Relaxed structures: Pmmn Cu3Ge(001) on P63mc GaN(10-10)

3 cells of Cu3Ge(001) on 4 of GaN(10-10), with [010] along [0001]; the film is strained by +2.1% and −0.7% in the plane and −0.5% along its normal. The learned potential PET-MAD placed the film on the substrate, for up to three pairs of terminations. DFT then relaxed up to 6 Å on each side of the interface, with the rest of the substrate held and the rest of the film rigid, and the same atoms of each slab alone.

The interface (54 Cu, 56 Ga, 18 Ge and 56 N atoms), relaxed in r2SCAN+rVV10:
184
Lattice="0 5.1828 0 -12.7295 0 0 0 0 44.8" pbc="T T F"
N -9.547 3.224 6.812
N -6.364 3.224 6.812
N -3.182 3.224 6.812
N 0 3.224 6.812
Ga -9.548 5.015 7.076
Ga -6.366 5.015 7.076
Ga -3.183 5.015 7.076
Ga -0.001 5.015 7.076
Ga -11.137 2.605 7.616
Ga -7.954 2.605 7.616
Ga -4.772 2.605 7.616
Ga -1.59 2.605 7.616
N -11.139 0.658 7.691
N -7.957 0.658 7.691
N -4.774 0.658 7.691
N -1.592 0.658 7.691
N -11.137 3.223 9.537
N -7.955 3.223 9.537
N -4.773 3.223 9.537
N -1.59 3.223 9.537
Ga -11.139 5.163 9.591
Ga -7.957 5.163 9.591
Ga -4.774 5.163 9.591
Ga -1.592 5.163 9.591
Ga -9.546 2.606 10.444
Ga -6.364 2.606 10.444
Ga -3.181 2.606 10.444
Ga 0.001 2.606 10.444
N -9.549 0.646 10.454
N -6.367 0.646 10.454
N -3.184 0.646 10.454
N -0.002 0.646 10.454
Ga -9.547 0 12.293
Ga -6.365 0 12.293
Ga -3.182 0 12.293
Ga 0 0 12.293
N -9.547 3.23 12.293
N -6.365 3.23 12.293
N -3.182 3.23 12.293
N 0 3.23 12.293
N -11.138 0.639 13.212
N -7.956 0.639 13.212
N -4.774 0.639 13.212
N -1.591 0.639 13.212
Ga -11.138 2.591 13.212
Ga -7.956 2.591 13.212
Ga -4.774 2.591 13.212
Ga -1.591 2.591 13.212
Ga -11.138 0 15.049
Ga -7.956 0 15.049
Ga -4.774 0 15.049
Ga -1.591 0 15.049
N -11.138 3.23 15.049
N -7.956 3.23 15.049
N -4.774 3.23 15.049
N -1.591 3.23 15.049
N -9.547 0.639 15.968
N -6.365 0.639 15.968
N -3.182 0.639 15.968
N 0 0.639 15.968
Ga -9.547 2.591 15.968
Ga -6.365 2.591 15.968
Ga -3.182 2.591 15.968
Ga 0 2.591 15.968
Ga -9.547 0 17.805
Ga -6.365 0 17.805
Ga -3.182 0 17.805
Ga 0 0 17.805
N -9.547 3.23 17.805
N -6.365 3.23 17.805
N -3.182 3.23 17.805
N 0 3.23 17.805
N -11.138 0.639 18.724
N -7.956 0.639 18.724
N -4.774 0.639 18.724
N -1.591 0.639 18.724
Ga -11.138 2.591 18.724
Ga -7.956 2.591 18.724
Ga -4.774 2.591 18.724
Ga -1.591 2.591 18.724
Ga -11.138 0 20.547
N -11.138 3.238 20.541
Ga -7.951 0.01 20.565
Ga -4.773 0.017 20.58
Ga -1.596 0.01 20.565
N -7.96 3.24 20.555
N -4.773 3.242 20.564
N -1.586 3.24 20.555
Ga -12.718 2.588 21.443
Ga -9.557 2.588 21.443
N -12.72 0.644 21.457
N -9.556 0.644 21.457
N -6.37 0.651 21.495
N -3.176 0.651 21.495
Ga -6.372 2.597 21.457
Ga -3.175 2.597 21.457
Ga -12.714 0.014 23.304
Ga -9.561 0.014 23.304
N -12.693 3.248 23.271
N -9.583 3.248 23.271
N -6.386 3.278 23.299
N -3.16 3.278 23.299
Ga -6.379 0.043 23.382
Ga -3.167 0.043 23.382
Ga -7.974 2.586 24.126
Ga -4.773 2.599 24.11
Ga -1.572 2.586 24.126
N -8 0.688 24.192
N -4.773 0.699 24.199
N -1.546 0.688 24.193
Ga -11.138 2.564 24.238
N -11.138 0.631 24.258
Cu -11.136 4.754 25.963
Cu -8.708 0.657 26.084
Cu -0.833 0.657 26.083
Cu -4.77 0.669 26.2
Ge -8.945 3.349 26.375
Ge -0.595 3.348 26.375
Ge -4.77 3.346 26.451
Cu -11.135 2.322 26.862
Cu -6.851 2.072 27.059
Cu -2.689 2.072 27.058
Cu -6.831 4.604 27.09
Cu -2.708 4.604 27.09
Cu -9.061 2.002 28.381
Cu -0.478 2.002 28.381
Cu -9.073 4.672 28.379
Cu -0.464 4.672 28.377
Cu -4.769 1.994 28.491
Cu -4.769 4.649 28.531
Ge -11.134 0.759 29.038
Ge -6.922 0.755 29.202
Ge -2.616 0.754 29.202
Cu -11.134 3.37 29.197
Cu -6.95 3.335 29.256
Cu -2.587 3.335 29.255
Cu -9.047 0.759 30.654
Cu -4.768 0.762 30.717
Cu -0.49 0.758 30.654
Ge -9.039 3.35 30.739
Ge -0.498 3.35 30.739
Ge -4.768 3.35 30.751
Cu -11.133 2.059 31.449
Cu -6.89 2.059 31.449
Cu -2.647 2.059 31.449
Cu -11.133 4.638 31.449
Cu -6.89 4.638 31.449
Cu -2.647 4.638 31.449
Cu -9.011 2.046 32.92
Cu -4.768 2.046 32.92
Cu -0.525 2.046 32.92
Cu -9.011 4.651 32.92
Cu -4.768 4.651 32.92
Cu -0.525 4.651 32.92
Ge -11.132 0.756 33.593
Ge -6.889 0.756 33.593
Ge -2.646 0.756 33.593
Cu -11.132 3.348 33.665
Cu -6.889 3.348 33.665
Cu -2.646 3.348 33.665
Cu -9.013 0.76 35.145
Cu -4.77 0.76 35.145
Cu -0.527 0.76 35.145
Ge -9.01 3.351 35.179
Ge -4.767 3.351 35.179
Ge -0.524 3.351 35.179
Cu -11.134 2.033 35.835
Cu -6.891 2.033 35.835
Cu -2.648 2.033 35.835
Cu -11.134 4.668 35.836
Cu -6.89 4.668 35.836
Cu -2.647 4.668 35.836
Cu -9.011 2.036 37.386
Cu -4.768 2.036 37.386
Cu -0.524 2.036 37.386
Cu -9.011 4.665 37.384
Cu -4.768 4.665 37.384
Cu -0.525 4.665 37.384
Cu -11.133 3.349 37.962
Cu -6.89 3.349 37.962
Cu -2.647 3.349 37.962
Ge -11.133 0.758 38.06
Ge -6.89 0.758 38.06
Ge -2.647 0.758 38.06

The strained slab of Pmmn Cu3Ge(001) alone (54 Cu and 18 Ge atoms), relaxed in r2SCAN+rVV10:
72
Lattice="0 5.1828 0 -12.7295 0 0 0 0 25.6" pbc="T T F"
Ge -9.009 3.368 6.895
Ge -4.766 3.368 6.895
Ge -0.523 3.368 6.895
Cu -9.009 0.777 6.996
Cu -4.766 0.777 6.996
Cu -0.523 0.777 6.996
Cu -11.131 2.099 7.577
Cu -6.888 2.099 7.577
Cu -2.645 2.099 7.577
Cu -11.131 4.637 7.577
Cu -6.888 4.637 7.577
Cu -2.644 4.637 7.577
Cu -9.009 2.088 9.116
Cu -4.766 2.088 9.116
Cu -0.523 2.088 9.116
Cu -9.009 4.648 9.116
Cu -4.766 4.648 9.116
Cu -0.523 4.648 9.116
Ge -11.131 0.777 9.751
Ge -6.888 0.777 9.751
Ge -2.644 0.777 9.751
Cu -11.131 3.368 9.827
Cu -6.888 3.368 9.827
Cu -2.645 3.368 9.827
Cu -9.009 0.776 11.317
Cu -4.766 0.776 11.317
Cu -0.523 0.776 11.317
Ge -9.009 3.368 11.391
Ge -4.766 3.368 11.391
Ge -0.523 3.368 11.391
Cu -11.131 2.078 12.066
Cu -6.888 2.078 12.066
Cu -2.644 2.078 12.066
Cu -11.131 4.657 12.066
Cu -6.888 4.657 12.066
Cu -2.644 4.657 12.066
Cu -9.009 2.065 13.536
Cu -4.766 2.065 13.536
Cu -0.523 2.065 13.536
Cu -9.009 4.67 13.536
Cu -4.766 4.67 13.536
Cu -0.523 4.67 13.536
Ge -11.129 0.775 14.209
Ge -6.886 0.775 14.209
Ge -2.643 0.775 14.209
Cu -11.13 3.367 14.281
Cu -6.887 3.367 14.281
Cu -2.644 3.367 14.281
Cu -9.011 0.779 15.762
Cu -4.768 0.779 15.762
Cu -0.525 0.779 15.762
Ge -9.008 3.37 15.795
Ge -4.764 3.37 15.795
Ge -0.521 3.37 15.795
Cu -11.132 2.052 16.451
Cu -6.889 2.052 16.451
Cu -2.645 2.052 16.451
Cu -11.131 4.686 16.452
Cu -6.888 4.686 16.452
Cu -2.645 4.686 16.452
Cu -9.008 2.055 18.002
Cu -4.765 2.055 18.002
Cu -0.522 2.055 18.002
Cu -9.009 4.684 18
Cu -4.766 4.684 18
Cu -0.523 4.684 18
Cu -11.13 3.368 18.578
Cu -6.887 3.368 18.578
Cu -2.644 3.368 18.578
Ge -11.131 0.777 18.676
Ge -6.887 0.777 18.676
Ge -2.644 0.777 18.676

The interface (54 Cu, 56 Ga, 18 Ge and 56 N atoms), relaxed in r2SCAN+rVV10:
184
Lattice="0 5.1828 0 -12.7295 0 0 0 0 44.8" pbc="T T F"
N -9.547 3.224 6.9
N -6.364 3.224 6.9
N -3.182 3.224 6.9
N 0 3.224 6.9
Ga -9.548 5.015 7.164
Ga -6.366 5.015 7.164
Ga -3.183 5.015 7.164
Ga -0.001 5.015 7.164
Ga -11.137 2.605 7.704
Ga -7.954 2.605 7.704
Ga -4.772 2.605 7.704
Ga -1.59 2.605 7.704
N -11.139 0.658 7.779
N -7.957 0.658 7.779
N -4.774 0.658 7.779
N -1.592 0.658 7.779
N -11.137 3.223 9.625
N -7.955 3.223 9.625
N -4.773 3.223 9.625
N -1.59 3.223 9.625
Ga -11.139 5.163 9.679
Ga -7.957 5.163 9.679
Ga -4.774 5.163 9.679
Ga -1.592 5.163 9.679
N -9.549 0.646 10.543
N -6.367 0.646 10.543
N -3.184 0.646 10.543
N -0.002 0.646 10.543
Ga -9.546 2.606 10.533
Ga -6.364 2.606 10.533
Ga -3.181 2.606 10.533
Ga 0.001 2.606 10.533
Ga -9.547 0 12.381
Ga -6.365 0 12.381
Ga -3.182 0 12.381
Ga 0 0 12.381
N -9.547 3.23 12.381
N -6.365 3.23 12.381
N -3.182 3.23 12.381
N 0 3.23 12.381
N -11.138 0.639 13.3
N -7.956 0.639 13.3
N -4.774 0.639 13.3
N -1.591 0.639 13.3
Ga -11.138 2.591 13.3
Ga -7.956 2.591 13.3
Ga -4.774 2.591 13.3
Ga -1.591 2.591 13.3
Ga -11.138 0 15.137
Ga -7.956 0 15.137
Ga -4.774 0 15.137
Ga -1.591 0 15.137
N -11.138 3.23 15.137
N -7.956 3.23 15.137
N -4.774 3.23 15.137
N -1.591 3.23 15.137
N -9.547 0.639 16.056
N -6.365 0.639 16.056
N -3.182 0.639 16.056
N 0 0.639 16.056
Ga -9.547 2.591 16.056
Ga -6.365 2.591 16.056
Ga -3.182 2.591 16.056
Ga 0 2.591 16.056
Ga -9.547 0 17.893
Ga -6.365 0 17.893
Ga -3.182 0 17.893
Ga 0 0 17.893
N -9.547 3.23 17.893
N -6.365 3.23 17.893
N -3.182 3.23 17.893
N 0 3.23 17.893
N -11.138 0.639 18.812
N -7.956 0.639 18.812
N -4.774 0.639 18.812
N -1.591 0.639 18.812
Ga -11.138 2.591 18.812
Ga -7.956 2.591 18.812
Ga -4.774 2.591 18.812
Ga -1.591 2.591 18.812
Ga -7.94 0.002 20.641
Ga -1.608 0.002 20.64
N -11.139 3.227 20.646
Ga -11.139 5.173 20.62
Ga -4.774 0.01 20.668
N -7.955 3.232 20.653
N -4.774 3.234 20.662
N -1.593 3.232 20.653
N -12.726 0.637 21.503
N -9.552 0.637 21.504
Ga -12.728 2.576 21.545
Ga -9.549 2.576 21.545
N -6.371 0.643 21.581
N -3.177 0.642 21.581
Ga -6.369 2.59 21.57
Ga -3.179 2.59 21.57
Ga -9.537 5.173 23.319
Ga -0.013 5.173 23.319
N -12.709 3.233 23.394
N -9.569 3.233 23.394
N -6.384 3.269 23.425
N -3.165 3.269 23.425
Ga -6.39 0.035 23.465
Ga -3.159 0.035 23.465
N -11.139 0.602 24.19
N -8.028 0.683 24.231
N -4.775 0.698 24.242
N -1.521 0.683 24.231
Ga -7.967 2.577 24.291
Ga -4.774 2.596 24.258
Ga -1.581 2.578 24.29
Ga -11.139 2.563 24.352
Ge -11.142 5.116 26.042
Cu -8.782 0.918 26.178
Cu -0.773 0.919 26.179
Cu -4.778 0.958 26.236
Cu -9.113 3.577 26.393
Cu -0.445 3.579 26.395
Cu -4.778 3.589 26.531
Cu -11.144 2.236 26.938
Cu -6.925 2.373 26.957
Cu -2.632 2.372 26.957
Ge -6.853 4.881 27.061
Ge -2.704 4.881 27.061
Ge -9.079 2.272 28.511
Ge -0.481 2.271 28.511
Cu -9.039 4.909 28.519
Cu -0.523 4.909 28.522
Ge -4.781 2.233 28.578
Cu -4.78 4.926 28.613
Cu -11.146 3.588 29.232
Cu -11.146 1 29.293
Cu -6.935 1.026 29.278
Cu -2.627 1.026 29.279
Cu -6.897 3.597 29.273
Cu -2.665 3.596 29.273
Cu -9.033 1.013 30.738
Cu -0.529 1.013 30.739
Cu -9.034 3.604 30.739
Cu -0.529 3.604 30.74
Cu -4.781 1.01 30.781
Cu -4.781 3.59 30.783
Cu -11.146 2.311 31.514
Cu -6.903 2.311 31.514
Cu -2.66 2.311 31.514
Ge -11.146 4.902 31.472
Ge -6.903 4.902 31.472
Ge -2.66 4.902 31.472
Ge -9.024 2.311 33.035
Ge -4.781 2.311 33.035
Ge -0.538 2.311 33.035
Cu -9.024 4.902 32.993
Cu -4.781 4.902 32.993
Cu -0.538 4.902 32.993
Cu -11.146 1.011 33.693
Cu -6.903 1.011 33.693
Cu -2.66 1.011 33.693
Cu -11.149 3.611 33.694
Cu -6.905 3.611 33.694
Cu -2.662 3.611 33.694
Cu -9.027 1.027 35.244
Cu -4.783 1.027 35.244
Cu -0.54 1.027 35.244
Cu -9.028 3.595 35.245
Cu -4.785 3.595 35.245
Cu -0.542 3.595 35.245
Cu -11.15 2.311 35.836
Cu -6.907 2.311 35.836
Cu -2.664 2.311 35.836
Ge -11.145 4.902 35.853
Ge -6.902 4.902 35.853
Ge -2.659 4.902 35.853
Cu -9.022 4.904 37.493
Cu -4.779 4.904 37.493
Cu -0.536 4.904 37.493
Ge -9.024 2.312 37.649
Ge -4.78 2.312 37.649
Ge -0.537 2.312 37.649
Cu -11.144 1.02 37.981
Cu -6.901 1.02 37.981
Cu -2.658 1.02 37.981
Cu -11.145 3.601 37.982
Cu -6.902 3.601 37.982
Cu -2.659 3.601 37.982

The strained slab of Pmmn Cu3Ge(001) alone (54 Cu and 18 Ge atoms), relaxed in r2SCAN+rVV10:
72
Lattice="0 5.1828 0 -12.7295 0 0 0 0 25.6" pbc="T T F"
Cu -9.034 1.009 7.057
Cu -4.791 1.009 7.057
Cu -0.548 1.009 7.057
Cu -9.034 3.607 7.056
Cu -4.791 3.607 7.056
Cu -0.548 3.607 7.057
Ge -11.155 4.899 7.366
Ge -6.912 4.899 7.366
Ge -2.669 4.899 7.366
Cu -11.155 2.308 7.532
Cu -6.912 2.308 7.532
Cu -2.669 2.309 7.532
Ge -9.028 2.308 9.168
Ge -4.785 2.308 9.168
Ge -0.541 2.308 9.168
Cu -9.026 4.899 9.21
Cu -4.782 4.899 9.21
Cu -0.539 4.899 9.21
Cu -11.148 0.997 9.799
Cu -6.905 0.997 9.799
Cu -2.662 0.997 9.798
Cu -11.148 3.618 9.8
Cu -6.904 3.619 9.799
Cu -2.661 3.618 9.8
Cu -9.027 1.017 11.35
Cu -4.784 1.017 11.349
Cu -0.541 1.017 11.35
Cu -4.783 3.599 11.35
Cu -9.026 3.598 11.35
Cu -0.54 3.599 11.35
Ge -11.148 4.899 12.022
Ge -6.905 4.899 12.022
Ge -2.662 4.899 12.022
Cu -11.148 2.308 12.064
Cu -6.905 2.308 12.064
Cu -2.662 2.308 12.064
Cu -9.026 4.899 13.543
Cu -4.783 4.899 13.543
Cu -0.54 4.899 13.543
Ge -9.026 2.308 13.585
Ge -4.783 2.308 13.585
Ge -0.54 2.308 13.585
Cu -11.148 1.008 14.243
Cu -6.905 1.008 14.243
Cu -2.662 1.008 14.243
Cu -11.151 3.608 14.244
Cu -6.907 3.608 14.244
Cu -2.664 3.608 14.244
Cu -9.029 1.024 15.794
Cu -4.785 1.024 15.794
Cu -0.542 1.024 15.794
Cu -9.03 3.592 15.794
Cu -4.787 3.592 15.794
Cu -0.544 3.592 15.794
Cu -11.152 2.308 16.386
Cu -6.909 2.308 16.386
Cu -2.666 2.308 16.386
Ge -11.147 4.899 16.403
Ge -6.904 4.899 16.403
Ge -2.661 4.899 16.403
Cu -9.024 4.901 18.043
Cu -4.781 4.901 18.043
Cu -0.538 4.901 18.043
Ge -9.026 2.309 18.199
Ge -4.782 2.309 18.199
Ge -0.539 2.309 18.199
Cu -11.146 1.017 18.531
Cu -6.903 1.017 18.531
Cu -2.66 1.017 18.531
Cu -11.147 3.598 18.532
Cu -6.904 3.598 18.532
Cu -2.661 3.598 18.532
